Relaxed surfaces of N3Ti4Pd2 (P-3m1)

Miller indices refer to the conventional cell with roughly a = 3.0 Å, c = 13.7 Å. A slab's termination, or an adsorbate's site, needn't be the most stable one. Unless it was free, the lattice is the bulk crystal's, which may come from another functional.

A (0001) slab with F added as an adsorbate (FN21Pd14Ti28), relaxed in r2SCAN with the first 35 atoms held:
64
Lattice="-1.4817 7.6992 0 -7.4086 2.5664 0 0 0 26.0871" pbc="T T F"
Pd -1.482 0.855 6.133
Pd -5.927 3.422 6.133
Pd -2.963 3.422 6.133
Pd -7.409 5.988 6.133
Pd -4.445 5.988 6.133
Pd -1.482 5.988 6.133
Pd -5.927 8.555 6.133
Ti 0 0 8.166
Ti -4.445 2.566 8.166
Ti -1.482 2.566 8.166
Ti -5.927 5.133 8.166
Ti -2.963 5.133 8.166
Ti -7.409 7.699 8.166
Ti -4.445 7.699 8.166
N -2.963 1.711 9.32
N -7.409 4.277 9.32
N -4.445 4.277 9.32
N -1.482 4.277 9.32
N -5.927 6.844 9.32
N -2.963 6.844 9.32
N -7.409 9.41 9.32
Ti -1.482 0.855 10.533
Ti -5.927 3.422 10.533
Ti -2.963 3.422 10.533
Ti -7.409 5.988 10.533
Ti -4.445 5.988 10.533
Ti -1.482 5.988 10.533
Ti -5.927 8.555 10.533
N 0 0 11.794
N -4.445 2.566 11.794
N -1.482 2.566 11.794
N -5.927 5.133 11.794
N -2.963 5.133 11.794
N -7.409 7.699 11.794
N -4.445 7.699 11.794
Ti -2.963 1.713 13.054
Ti -7.409 4.276 13.054
Ti -4.446 4.278 13.054
Ti -1.482 4.277 13.059
Ti -5.929 6.843 13.054
Ti -2.962 6.842 13.054
Ti -7.407 9.411 13.054
N -1.481 0.855 14.266
N -5.927 3.422 14.265
N -2.965 3.423 14.268
N -7.409 5.987 14.268
N -4.446 5.987 14.266
N -1.48 5.988 14.268
N -5.927 8.556 14.266
Ti -4.443 2.569 15.414
Ti -1.465 2.557 15.426
Ti -5.93 5.134 15.414
Ti -2.98 5.123 15.426
Ti -7.409 7.718 15.425
Ti -4.445 7.699 15.415
Ti -1.481 7.696 15.414
Pd -2.962 1.708 17.438
Pd -7.379 4.265 17.45
Pd -4.471 4.257 17.45
Pd -1.482 4.278 17.441
Pd -5.925 6.847 17.438
Pd -2.967 6.844 17.438
Pd -7.413 9.443 17.45
F -5.926 3.423 19.069

A (0001) slab with F added as an adsorbate (FN21Pd14Ti28), relaxed in r2SCAN with the first 35 atoms held:
64
Lattice="-1.4817 7.6992 0 -7.4086 2.5664 0 0 0 26.0871" pbc="T T F"
Pd -1.482 0.855 6.133
Pd -5.927 3.422 6.133
Pd -2.963 3.422 6.133
Pd -7.409 5.988 6.133
Pd -4.445 5.988 6.133
Pd -1.482 5.988 6.133
Pd -5.927 8.555 6.133
Ti 0 0 8.166
Ti -4.445 2.566 8.166
Ti -1.482 2.566 8.166
Ti -5.927 5.133 8.166
Ti -2.963 5.133 8.166
Ti -7.409 7.699 8.166
Ti -4.445 7.699 8.166
N -2.963 1.711 9.32
N -7.409 4.277 9.32
N -4.445 4.277 9.32
N -1.482 4.277 9.32
N -5.927 6.844 9.32
N -2.963 6.844 9.32
N -7.409 9.41 9.32
Ti -1.482 0.855 10.533
Ti -5.927 3.422 10.533
Ti -2.963 3.422 10.533
Ti -7.409 5.988 10.533
Ti -4.445 5.988 10.533
Ti -1.482 5.988 10.533
Ti -5.927 8.555 10.533
N 0 0 11.794
N -4.445 2.566 11.794
N -1.482 2.566 11.794
N -5.927 5.133 11.794
N -2.963 5.133 11.794
N -7.409 7.699 11.794
N -4.445 7.699 11.794
Ti -2.962 1.711 13.058
Ti -7.409 4.277 13.052
Ti -4.445 4.276 13.058
Ti -1.483 4.278 13.058
Ti -5.927 6.844 13.054
Ti -2.963 6.844 13.052
Ti -7.409 9.41 13.052
N -1.482 0.855 14.267
N -5.928 3.422 14.267
N -2.963 3.422 14.27
N -7.41 5.99 14.267
N -4.446 5.986 14.267
N -1.481 5.989 14.267
N -5.925 8.555 14.267
Ti 0 0 15.402
Ti -4.45 2.557 15.42
Ti -1.471 2.567 15.42
Ti -5.943 5.131 15.423
Ti -2.97 5.142 15.42
Ti -7.402 7.714 15.423
Ti -4.435 7.686 15.423
Pd -2.971 1.717 17.439
Pd -4.436 4.281 17.439
Pd -1.483 4.268 17.439
Pd -5.927 6.844 17.441
Pd -7.41 4.251 17.451
Pd -2.939 6.856 17.451
Pd -7.431 9.425 17.451
F 0 0 19.067

A (0001) slab with F added as an adsorbate (FN21Pd14Ti28), relaxed in r2SCAN with the first 35 atoms held:
64
Lattice="-1.4817 7.6992 0 -7.4086 2.5664 0 0 0 26.0871" pbc="T T F"
Pd -1.482 0.855 6.133
Pd -5.927 3.422 6.133
Pd -2.963 3.422 6.133
Pd -7.409 5.988 6.133
Pd -4.445 5.988 6.133
Pd -1.482 5.988 6.133
Pd -5.927 8.555 6.133
Ti 0 0 8.166
Ti -4.445 2.566 8.166
Ti -1.482 2.566 8.166
Ti -5.927 5.133 8.166
Ti -2.963 5.133 8.166
Ti -7.409 7.699 8.166
Ti -4.445 7.699 8.166
N -2.963 1.711 9.32
N -7.409 4.277 9.32
N -4.445 4.277 9.32
N -1.482 4.277 9.32
N -5.927 6.844 9.32
N -2.963 6.844 9.32
N -7.409 9.41 9.32
Ti -1.482 0.855 10.533
Ti -5.927 3.422 10.533
Ti -2.963 3.422 10.533
Ti -7.409 5.988 10.533
Ti -4.445 5.988 10.533
Ti -1.482 5.988 10.533
Ti -5.927 8.555 10.533
N 0 0 11.794
N -4.445 2.566 11.794
N -1.482 2.566 11.794
N -5.927 5.133 11.794
N -2.963 5.133 11.794
N -7.409 7.699 11.794
N -4.445 7.699 11.794
Ti -7.409 4.277 13.049
Ti -2.964 1.713 13.054
Ti -4.445 4.28 13.055
Ti -1.484 4.276 13.055
Ti -5.925 6.844 13.054
Ti -2.961 6.842 13.055
Ti -7.41 9.409 13.054
N -1.483 0.855 14.264
N -5.926 3.422 14.264
N -2.965 3.423 14.27
N -7.409 5.99 14.264
N -4.443 5.989 14.27
N -1.482 5.986 14.27
N -5.927 8.555 14.27
Ti -7.408 2.591 15.423
Ti -4.436 2.566 15.418
Ti -1.461 2.554 15.423
Ti -5.948 5.121 15.423
Ti -2.963 5.133 15.421
Ti -7.413 7.707 15.418
Ti -4.45 7.692 15.418
Pd -2.967 1.717 17.447
Pd -7.409 4.277 17.433
Pd -4.445 4.281 17.447
Pd -1.484 4.276 17.447
Pd -5.919 6.844 17.447
Pd -2.96 6.842 17.447
Pd -7.412 9.404 17.447
F -7.409 4.277 19.438
